Relaxed crystal structures

NaLiV2O6 (C2/c), relaxed in r2SCAN+U:
{"group": "C2/c", "cell": {"a": 10.188, "b": 9.024, "c": 5.793, "beta": 109.98}, "sites": [["Li", "4e", 0, 0.9129, 0.25], ["Na", "4e", 0, 0.2862, 0.25], ["V", "8f", 0.2882, 0.0926, 0.245], ["O", "8f", 0.116, 0.0937, 0.1437], ["O", "8f", 0.3505, 0.2617, 0.2961], ["O", "8f", 0.3566, -0.0014, 0.037]]}

LiVO3 (C2/m), relaxed in r2SCAN+U:
{"group": "C2/m", "cell": {"a": 5.392, "b": 15.062, "c": 8.051, "beta": 111.73}, "sites": [["Li", "8j", 0.1053, 0.3072, 0.3735], ["V", "8j", 0.0277, 0.1095, 0.223], ["O", "8j", 0.2364, 0.1849, 0.3609], ["O", "8j", 0.7372, 0.1187, 0.2378], ["O", "4i", 0.151, 0, 0.2835], ["O", "4g", 0, 0.1295, 0]]}

LiVO3 (C2), relaxed in r2SCAN+U:
{"group": "C2", "cell": {"a": 8.134, "b": 6.357, "c": 10.741, "beta": 104.64}, "sites": [["Li", "4c", 0.2693, 0.7288, 0.2011], ["Li", "4c", 1.0057, 0.9441, 0.3587], ["V", "4c", 1.1256, 0.4698, 0.3877], ["V", "4c", 0.1516, 0.2377, 0.1479], ["O", "4c", 0.2418, 0.0098, 0.1469], ["O", "4c", 0.0491, 0.2439, 0.2817], ["O", "4c", 1.1035, 0.6913, 0.3059], ["O", "4c", 0.3274, 0.4422, 0.4622], ["O", "4c", 0.2965, 0.4262, 0.1823], ["O", "2a", 0, 0.2885, 0], ["O", "2b", 0, 0.4727, 0.5]]}

Li2NbVO6 (C2), no spin, relaxed in r2SCAN+U:
{"group": "C2", "cell": {"a": 8.045, "b": 6.627, "c": 11.246, "beta": 115.67}, "sites": [["Li", "4c", 0.1448, 0.7288, 0.1157], ["Li", "4c", 1.0676, 1.001, 0.3039], ["V", "4c", 0.9856, 0.4607, 0.3424], ["Nb", "4c", 0.2395, 0.2668, 0.1449], ["O", "4c", 0.2525, -0.0253, 0.2257], ["O", "4c", 0.1083, 0.2968, 0.2993], ["O", "4c", 1.0464, 0.6985, 0.3385], ["O", "4c", 0.3089, 0.518, 0.2057], ["O", "4c", 0.3802, 0.2177, 0.0617], ["O", "2a", 0, 0.2754, 0], ["O", "2b", 0, 0.3947, 0.5]]}

LiV2O5 (C2), relaxed in r2SCAN+U:
{"group": "C2", "cell": {"a": 8.662, "b": 4.865, "c": 9.662, "beta": 107.47}, "sites": [["Li", "4c", 0.043, 0, 0.1489], ["V", "4c", 0.0665, 0.5067, 0.6915], ["V", "4c", 0.1903, 0.5027, 0.1034], ["O", "2a", 0, 0.6879, 0], ["O", "2b", 0, 0.4918, 0.5], ["O", "4c", 0.0773, 0.3711, 0.2392], ["O", "4c", 0.0999, 0.833, 0.7488], ["O", "4c", 0.1787, 0.2094, 0.003], ["O", "4c", 0.2415, 0.3274, 0.7584]]}

Li2V5O12 (P1), relaxed in r2SCAN+U:
{"group": "P1", "cell": {"a": 5.714, "b": 5.755, "c": 9.757, "alpha": 90.81, "beta": 106.14, "gamma": 119.61}, "sites": [["Li", "1a", 0, 0, 0], ["Li", "1a", 0.3487, 0.9304, 0.7964], ["V", "1a", 0.5156, 0.5165, 0.9953], ["V", "1a", 0.6063, 0.069, 0.1775], ["V", "1a", 0.6413, 0.5906, 0.7235], ["V", "1a", 0.8578, 0.1873, 0.56], ["V", "1a", 0.979, 0.4837, 0.9703], ["O", "1a", 0.0169, 0.7438, 0.8517], ["O", "1a", 0.0916, 0.3025, 0.8977], ["O", "1a", 0.2145, 0.3685, 0.6083], ["O", "1a", 0.392, 0.7214, 0.0991], ["O", "1a", 0.4163, 0.2166, 0.118], ["O", "1a", 0.5525, 0.7408, 0.8497], ["O", "1a", 0.5782, 0.3181, 0.8604], ["O", "1a", 0.719, 0.362, 0.6133], ["O", "1a", 0.725, 0.1131, 0.3669], ["O", "1a", 0.7355, 0.8794, 0.6158], ["O", "1a", 0.8673, 0.6759, 0.0945], ["O", "1a", 0.8772, 0.2087, 0.112]]}

Li2V5O13 (P1), relaxed in r2SCAN+U:
{"group": "P1", "cell": {"a": 5.797, "b": 5.691, "c": 9.707, "alpha": 88.94, "beta": 102.15, "gamma": 118.7}, "sites": [["Li", "1a", 0, 0.5, 0], ["Li", "1a", 0.8898, 0.9717, 0.7711], ["V", "1a", 0.4826, 0.5156, -0.0055], ["V", "1a", 0.4732, -0.0047, 0.9532], ["V", "1a", 0.1831, 0.5652, 0.7005], ["V", "1a", 0.1923, 0.0798, 0.5385], ["V", "1a", 0.0758, 0.0292, 0.1689], ["O", "1a", 0.1841, 0.0767, 0.3544], ["O", "1a", 0.3614, 0.1743, 0.0903], ["O", "1a", 0.8915, 0.1747, 0.1121], ["O", "1a", 0.8795, 0.7014, 0.1107], ["O", "1a", 0.407, 0.7113, 0.0886], ["O", "1a", 0.618, 0.3105, 0.8994], ["O", "1a", 0.6001, 0.8155, 0.8741], ["O", "1a", 0.156, 0.3625, 0.8558], ["O", "1a", 0.1554, 0.8277, 0.8515], ["O", "1a", 0.879, 0.4246, 0.6172], ["O", "1a", 0.3369, 0.4121, 0.6175], ["O", "1a", 0.338, 0.894, 0.621], ["O", "1a", 0.8933, 0.9363, 0.5648]]}

Li2V5O12 (P1), relaxed in r2SCAN+U:
{"group": "P1", "cell": {"a": 5.512, "b": 5.802, "c": 9.9, "alpha": 89.26, "beta": 105.99, "gamma": 121.56}, "sites": [["Li", "1a", 0.0109, 0.5055, 0.0164], ["Li", "1a", 0.8662, 0.4272, 0.7], ["V", "1a", 0.4545, 0.482, 0.8812], ["V", "1a", 0.4948, 0.982, 0.8905], ["V", "1a", 0.8432, 0.8955, 0.6531], ["V", "1a", 0.3735, 0.1775, 0.4763], ["V", "1a", 0.1162, 0.0507, 0.1084], ["O", "1a", 0.3252, 0.1537, 0.2913], ["O", "1a", 0.3558, 0.1752, 0.0049], ["O", "1a", 0.8876, 0.1659, 0.0628], ["O", "1a", 0.8836, 0.7131, 0.0664], ["O", "1a", 0.3679, 0.6974, 0.9832], ["O", "1a", 0.6631, 0.3256, 0.841], ["O", "1a", 0.6294, 0.8079, 0.7946], ["O", "1a", 0.1194, 0.2854, 0.754], ["O", "1a", 0.111, 0.8338, 0.747], ["O", "1a", 0.0374, 0.0119, 0.5014], ["O", "1a", 0.5833, 0.0496, 0.5574], ["O", "1a", 0.576, 0.5154, 0.5531]]}

Li2V5O12 (P1), relaxed in r2SCAN+U:
{"group": "P1", "cell": {"a": 5.715, "b": 5.717, "c": 9.372, "alpha": 90.25, "beta": 81.63, "gamma": 119.36}, "sites": [["Li", "1a", 0, 0.5, 0.005], ["Li", "1a", 0.3339, 0.6565, 0.7411], ["V", "1a", 0.4865, 0.4825, 0.0296], ["V", "1a", 0.5278, -0.0264, 0.9997], ["V", "1a", 0.3954, 0.1918, 0.7672], ["V", "1a", 0.8211, 0.8952, 0.5851], ["V", "1a", 0.9385, 0.9474, 0.2033], ["O", "1a", 0.8892, 0.9282, 0.3917], ["O", "1a", 0.2878, 0.1181, 0.1353], ["O", "1a", 0.796, 0.1142, 0.1411], ["O", "1a", 0.7881, 0.6335, 0.1438], ["O", "1a", 0.3082, 0.6282, 0.1152], ["O", "1a", 0.6899, 0.8237, 0.9107], ["O", "1a", 0.6708, 0.3236, 0.908], ["O", "1a", 0.2505, 0.3521, 0.8755], ["O", "1a", 0.2611, 0.8736, 0.8757], ["O", "1a", 0.1283, 0.0424, 0.6434], ["O", "1a", 0.6218, 0.5635, 0.6392], ["O", "1a", 0.6349, 0.0434, 0.6413]]}
